Relaxed crystal structures

Ag2BiSbO6 (R3), relaxed in r2SCAN:
{"group": "R3", "cell": {"a": 5.531, "c": 16.205}, "sites": [["Ag", "3a", 0, 0, 0.36], ["Ag", "3a", 0, 0, 0.6283], ["Bi", "3a", 0, 0, 0.154], ["Sb", "3a", 0, 0, 0.8324], ["O", "9b", 0.3398, 0.0543, 0.2314], ["O", "9b", 0.6929, 0.9642, 0.7557]]}

Sr2BiInO6 (R-3), relaxed in r2SCAN:
{"group": "R-3", "cell": {"a": 5.909, "c": 14.142}, "sites": [["Sr", "6c", 0, 0, 0.2512], ["In", "3a", 0, 0, 0], ["Bi", "3b", 0, 0, 0.5], ["O", "18f", 0.2479, 0.3402, 0.0832]]}

TlCa2BiO6 (R3), relaxed in r2SCAN:
{"group": "R3", "cell": {"a": 5.733, "c": 15.183}, "sites": [["Ca", "3a", 0, 0, 0.362], ["Ca", "3a", 0, 0, 0.6407], ["Tl", "3a", 0, 0, 0.1461], ["Bi", "3a", 0, 0, 0.8547], ["O", "9b", 0.3256, 0.0411, 0.2541], ["O", "9b", 0.7164, 1.0006, 0.7615]]}

BiCd2InO6 (R3), relaxed in r2SCAN:
{"group": "R3", "cell": {"a": 5.611, "c": 14.995}, "sites": [["Cd", "3a", 0, 0, 0.365], ["Cd", "3a", 0, 0, 0.6353], ["In", "3a", 0, 0, 0.1497], ["Bi", "3a", 0, 0, 0.8489], ["O", "9b", 0.3149, 0.0295, 0.2481], ["O", "9b", 0.6997, 0.9847, 0.7564]]}

BiCd2GaO6 (R3), relaxed in r2SCAN:
{"group": "R3", "cell": {"a": 5.429, "c": 15.024}, "sites": [["Cd", "3a", 0, 0, 0.365], ["Cd", "3a", 0, 0, 0.634], ["Ga", "3a", 0, 0, 0.1522], ["Bi", "3a", 0, 0, 0.8449], ["O", "9b", 0.2993, 0.022, 0.2418], ["O", "9b", 0.6724, 0.9561, 0.7555]]}

TlCa2BiO6 (R3), relaxed in r2SCAN:
{"group": "R3", "cell": {"a": 5.782, "c": 14.773}, "sites": [["Ca", "3a", 0, 0, 0.28], ["Ca", "3a", 0, 0, 0.7838], ["Tl", "3a", 0, 0, 0.0064], ["Bi", "3a", 0, 0, 0.498], ["O", "9b", 0.3102, 0.3746, 0.0684], ["O", "9b", 0.7223, 0.6773, 0.8976]]}

BiCd2GaO6 (R3), relaxed in r2SCAN:
{"group": "R3", "cell": {"a": 5.515, "c": 13.922}, "sites": [["Cd", "3a", 0, 0, 0.28], ["Cd", "3a", 0, 0, 0.7801], ["Ga", "3a", 0, 0, 0.0107], ["Bi", "3a", 0, 0, 0.5091], ["O", "9b", 0.2767, 0.3373, 0.0798], ["O", "9b", 0.7375, 0.6912, 0.9177]]}

BiCd2GaO6 (R3), relaxed in r2SCAN:
{"group": "R3", "cell": {"a": 5.557, "c": 14.237}, "sites": [["Cd", "3a", 0, 0, 0.14], ["Cd", "3a", 0, 0, 0.3661], ["Ga", "3a", 0, 0, 0.6517], ["Bi", "3a", 0, 0, 0.8592], ["O", "9b", 0.3257, 0.9821, 0.2546], ["O", "9b", 0.7272, -0.0049, 0.7505]]}
